Relaxed surfaces of MgPd4Pt35 (I4/m)

Miller indices refer to the conventional cell with roughly a = 12.4 Å, c = 7.9 Å. A slab's termination, or an adsorbate's site, needn't be the most stable one. Unless it was free, the lattice is the bulk crystal's, which may come from another functional.

A (101) slab (2 Mg, 8 Pd and 70 Pt atoms), relaxed in r2SCAN with the first 32 atoms held:
80
Lattice="9.637 0 0 1.604 9.5025 0 0 0 28.2446" pbc="T T F"
Pt 1.6 3.014 11.798
Pt 6.424 2.967 11.775
Pt 7.247 7.743 11.801
Pt 2.41 7.758 11.777
Pt 9.634 0.817 12.432
Pd 4.811 0.824 12.454
Pt 5.642 5.558 12.468
Pt 10.433 5.589 12.46
Pt 4.016 3.395 13.119
Pt 8.835 3.395 13.119
Pt 4.818 8.147 13.119
Pt 9.637 8.147 13.119
Pt 2.391 1.232 13.771
Pt 7.237 1.202 13.779
Pd 3.222 5.967 13.785
Pt 8.036 5.973 13.807
Pt 6.433 3.777 14.441
Pt 2.39 8.55 14.437
Pt 1.609 3.824 14.464
Pt 7.227 8.535 14.462
Pt 4.816 1.607 15.108
Pd 9.646 1.639 15.12
Pt 5.643 6.378 15.122
Pt 10.428 6.389 15.131
Pt 4.043 4.206 15.782
Pt 8.837 4.232 15.787
Pt 4.795 8.96 15.765
Pt 9.619 8.951 15.786
Pt 2.412 2.039 16.443
Pt 7.231 2.039 16.443
Pt 3.214 6.791 16.443
Mg 8.033 6.791 16.443
Pt 11.1 8.712 7.442
Pt 8.779 1.7 7.98
Pt 9.517 6.545 8.009
Pt 4.72 6.579 8.035
Pd 3.218 4.289 8.441
Pt 8.06 4.278 8.508
Pt 8.687 9.114 8.493
Pt 3.876 9.066 8.559
Pt 7.133 6.945 9.032
Pt 1.587 2.116 9.089
Pt 6.381 2.158 9.099
Pt 2.33 6.825 9.105
Pt 4.718 0.004 9.671
Pt 0.823 4.658 9.704
Pt 5.63 4.675 9.676
Mg 11.186 9.492 9.878
Pt 3.997 2.524 10.331
Pt 8.845 2.578 10.514
Pt 4.835 7.317 10.544
Pt 9.624 7.338 10.532
Pt 2.404 0.435 11.132
Pt 7.183 0.413 11.131
Pt 3.227 5.135 11.098
Pd 8.005 5.169 11.104
Pt 1.677 4.603 17.096
Pt 6.399 4.603 17.08
Pt 2.409 9.354 17.102
Pt 7.22 9.377 17.071
Pt 9.629 2.449 17.737
Pt 5.615 7.215 17.694
Pt 10.466 7.204 17.702
Pd 4.763 2.538 17.901
Pt 8.853 5.01 18.32
Pt 3.191 0.355 18.543
Pt 8.042 0.373 18.52
Pt 4.076 5.059 18.605
Pt 8.117 7.667 19.048
Pt 2.368 2.866 19.142
Pt 7.181 2.896 19.147
Pd 3.351 7.577 19.356
Pt 5.653 0.714 19.625
Pt 0.794 0.655 19.698
Pt 1.704 5.388 19.725
Pt 6.512 5.467 19.664
Pt 5.799 8.019 20.197
Pt 10.536 7.958 20.235
Pd 9.605 3.202 20.373
Pt 8.959 5.833 20.797

A (101) slab (2 Mg, 8 Pd and 70 Pt atoms), relaxed in r2SCAN with the first 28 atoms held:
80
Lattice="9.637 0 0 1.604 9.5025 0 0 0 27.6143" pbc="T T F"
Pt 2.389 0.412 11.805
Pt 7.242 0.401 11.795
Pt 3.217 5.183 11.819
Pd 8.024 5.151 11.807
Pt 1.6 3.014 12.485
Pt 6.424 2.967 12.462
Pt 7.247 7.743 12.489
Pt 2.41 7.758 12.464
Pd 4.811 0.824 13.141
Pt 9.634 0.817 13.119
Pt 10.433 5.589 13.148
Pt 5.642 5.558 13.155
Pt 4.016 3.395 13.807
Pt 8.835 3.395 13.807
Pt 4.818 8.147 13.807
Pt 9.637 8.147 13.807
Pt 2.391 1.232 14.459
Pt 7.237 1.202 14.467
Pd 3.222 5.967 14.473
Pt 8.036 5.973 14.495
Pt 6.433 3.777 15.129
Pt 2.39 8.55 15.125
Pt 1.609 3.824 15.152
Pt 7.227 8.535 15.15
Pt 4.816 1.607 15.795
Pd 9.646 1.639 15.808
Pt 5.643 6.378 15.809
Pt 10.428 6.389 15.819
Pt 1.499 1.363 7.437
Pt 2.304 6.136 7.421
Pd 6.387 8.684 7.844
Pt 0.705 3.918 7.949
Pt 1.551 8.686 7.943
Pt 5.537 3.95 8.013
Pt 3.965 1.726 8.471
Pt 8.751 1.742 8.481
Pt 4.768 6.473 8.49
Pt 9.565 6.523 8.509
Pt 7.946 4.334 9.048
Pt 8.772 9.074 9.041
Pd 3.168 4.262 9.076
Pt 4.039 9.018 9.096
Pt 6.401 2.075 9.7
Pt 7.2 6.868 9.7
Pt 1.586 2.161 9.936
Pt 2.406 6.939 9.919
Mg 9.609 0.015 10.463
Pt 5.626 4.734 10.531
Pt 10.4 4.772 10.529
Pt 6.438 9.468 10.473
Pt 8.797 2.568 11.147
Pt 4.032 2.578 11.151
Pt 4.859 7.341 11.167
Pt 9.607 7.367 11.15
Pt 4.835 8.932 16.446
Pt 4.086 4.18 16.471
Pt 8.793 4.222 16.471
Pt 9.595 8.926 16.476
Pt 2.449 2.028 17.094
Pt 7.209 2.034 17.082
Pt 3.25 6.783 17.128
Mg 8.022 6.79 17.124
Pt 1.617 4.638 17.696
Pt 2.395 9.342 17.707
Pt 6.434 4.704 17.906
Pt 7.212 9.439 17.868
Pt 9.668 2.523 18.456
Pt 10.459 7.255 18.519
Pt 5.667 7.199 18.6
Pd 4.889 2.438 18.69
Pt 3.247 0.251 19.087
Pt 8.044 0.305 19.149
Pt 4.057 5.018 19.106
Pt 8.838 5.091 19.16
Pt 7.348 2.871 19.598
Pt 8.086 7.621 19.586
Pt 2.438 2.862 19.695
Pd 3.242 7.613 19.81
Pt 0.887 0.713 20.185
Pt 1.664 5.371 20.211

A (110) slab (2 Mg, 8 Pd and 70 Pt atoms), relaxed in r2SCAN with the first 40 atoms held:
80
Lattice="7.8632 0 0 3.9316 8.7985 0 0 0 31.0651" pbc="T T F"
Pt 1.984 1.753 11.597
Pt 5.879 1.753 11.597
Pt 3.932 6.181 11.592
Pt 7.863 6.181 11.583
Pt 0 0 12.464
Mg 3.932 0 12.464
Pt 1.966 4.399 12.464
Pt 5.897 4.399 12.464
Pt 3.932 2.617 13.345
Pt 7.863 2.618 13.335
Pt 5.916 7.046 13.331
Pt 9.811 7.046 13.331
Pt 1.984 0.867 14.216
Pt 5.879 0.867 14.216
Pd 3.932 5.269 14.231
Pt 7.863 5.251 14.216
Pt 1.971 3.495 15.107
Pt 5.892 3.495 15.107
Pt 3.932 7.927 15.081
Pt 7.863 7.918 15.081
Pt 3.932 1.752 16.011
Pd 7.863 1.767 15.993
Pt 5.903 6.156 15.958
Pt 9.823 6.156 15.958
Pt 1.966 0 16.863
Pt 5.897 0 16.863
Pt 3.932 4.399 16.863
Pt 7.863 4.399 16.863
Pt 3.932 7.046 17.715
Pd 7.863 7.032 17.733
Pt 1.96 2.643 17.768
Pt 5.903 2.643 17.768
Pt 3.932 0.872 18.645
Pt 7.863 0.881 18.645
Pt 5.892 5.304 18.62
Pt 9.835 5.304 18.62
Pd 3.932 3.529 19.496
Pt 7.863 3.547 19.51
Pt 5.879 7.931 19.51
Pt 9.847 7.931 19.51
Pd 3.932 1.783 7.218
Pt 7.863 1.763 7.45
Pt 5.918 6.136 7.385
Pt 9.808 6.136 7.385
Pt 7.863 4.437 8.025
Pt 3.932 4.484 8.048
Pt 1.986 0.072 8.065
Pt 5.878 0.072 8.065
Pd 3.932 7.174 8.793
Pt 2.012 2.745 8.86
Pt 5.851 2.745 8.86
Pt 7.863 7.151 8.861
Pt 3.932 0.923 9.85
Pt 7.863 0.875 9.917
Pt 5.89 5.31 9.886
Pt 9.837 5.31 9.886
Pt 3.932 3.52 10.709
Pd 7.863 3.506 10.666
Pt 5.926 7.916 10.716
Pt 9.8 7.916 10.716
Pt 1.934 1.776 20.407
Pt 5.929 1.776 20.407
Pt 3.932 6.215 20.383
Pt 7.863 6.199 20.418
Pt 3.932 0.007 21.211
Pt 5.918 4.421 21.209
Pt 9.808 4.421 21.209
Mg 3.932 8.797 21.258
Pt 3.932 2.55 22.158
Pt 7.863 2.545 22.228
Pt 5.905 6.968 22.203
Pt 9.821 6.968 22.203
Pt 3.932 5.242 23.025
Pt 1.941 0.83 23.071
Pt 5.922 0.83 23.071
Pd 7.863 5.256 23.214
Pt 1.991 3.49 23.679
Pt 5.873 3.49 23.679
Pt 3.932 7.898 23.696
Pt 7.863 7.974 23.715

A (100) slab (2 Mg, 8 Pd and 70 Pt atoms), relaxed in r2SCAN with the first 32 atoms held:
80
Lattice="7.8632 0 0 0 12.4429 0 0 0 26.1289" pbc="T T F"
Pt 3.932 3.748 10.864
Pt 0 3.754 10.871
Pd 0 9.966 10.883
Pt 3.932 9.969 10.906
Pt 1.984 5.595 11.489
Pt 5.879 5.595 11.489
Pt 1.96 11.841 11.518
Pt 5.903 11.841 11.518
Pd 3.932 1.246 12.113
Pt 0 1.269 12.111
Pt 3.932 7.449 12.11
Pt 0 7.456 12.104
Pt 1.966 3.111 12.747
Pt 5.897 3.111 12.747
Pt 1.966 9.332 12.747
Pt 5.897 9.332 12.747
Pd 0 4.975 13.381
Pt 3.932 4.952 13.384
Pt 0 11.215 13.385
Pt 3.932 11.208 13.391
Pt 1.947 0.626 14.006
Pt 5.916 0.626 14.006
Pt 1.971 6.824 13.976
Pt 5.892 6.824 13.976
Pt 0 2.473 14.63
Pt 3.932 2.467 14.624
Pt 0 8.696 14.589
Pd 3.932 8.698 14.612
Pt 1.947 10.591 15.232
Pt 5.916 10.591 15.232
Pt 1.96 4.34 15.256
Pt 5.903 4.34 15.256
Pd 3.932 11.274 7.236
Pt 0 5.048 7.348
Pt 3.932 4.983 7.361
Pt 0 11.219 7.445
Pt 1.967 0.547 7.899
Pt 5.896 0.547 7.899
Pt 1.998 6.785 7.872
Pt 5.866 6.785 7.872
Pd 0 2.38 8.19
Pt 3.932 2.387 8.327
Pt 0 8.618 8.372
Pt 3.932 8.599 8.35
Pt 1.961 4.238 8.95
Pt 5.902 4.238 8.95
Pt 2.014 10.43 8.943
Pt 5.849 10.43 8.943
Pt 0 0.029 9.738
Pt 0 6.233 9.703
Mg 3.932 6.198 9.67
Pt 3.932 12.435 9.693
Pt 1.959 1.913 10.263
Pt 5.905 1.913 10.263
Pt 2 8.091 10.274
Pt 5.863 8.091 10.274
Pt 3.932 6.199 15.812
Pt 3.932 12.421 15.84
Mg 0 0.002 15.879
Pt 0 6.2 15.852
Pt 1.959 1.848 16.42
Pt 5.904 1.848 16.42
Pt 1.926 8.072 16.395
Pt 5.937 8.072 16.395
Pt 3.932 10.074 17.108
Pt 0 3.883 17.197
Pd 3.932 3.891 17.205
Pt 0 10.09 17.153
Pt 1.984 5.682 17.78
Pt 5.88 5.682 17.78
Pt 1.937 11.914 17.788
Pt 5.926 11.914 17.788
Pt 3.932 1.291 18.233
Pt 3.932 7.523 18.194
Pt 0 1.299 18.262
Pd 0 7.454 18.362
Pt 1.978 9.329 18.715
Pt 5.885 9.329 18.715
Pt 1.967 3.059 18.765
Pt 5.896 3.059 18.765
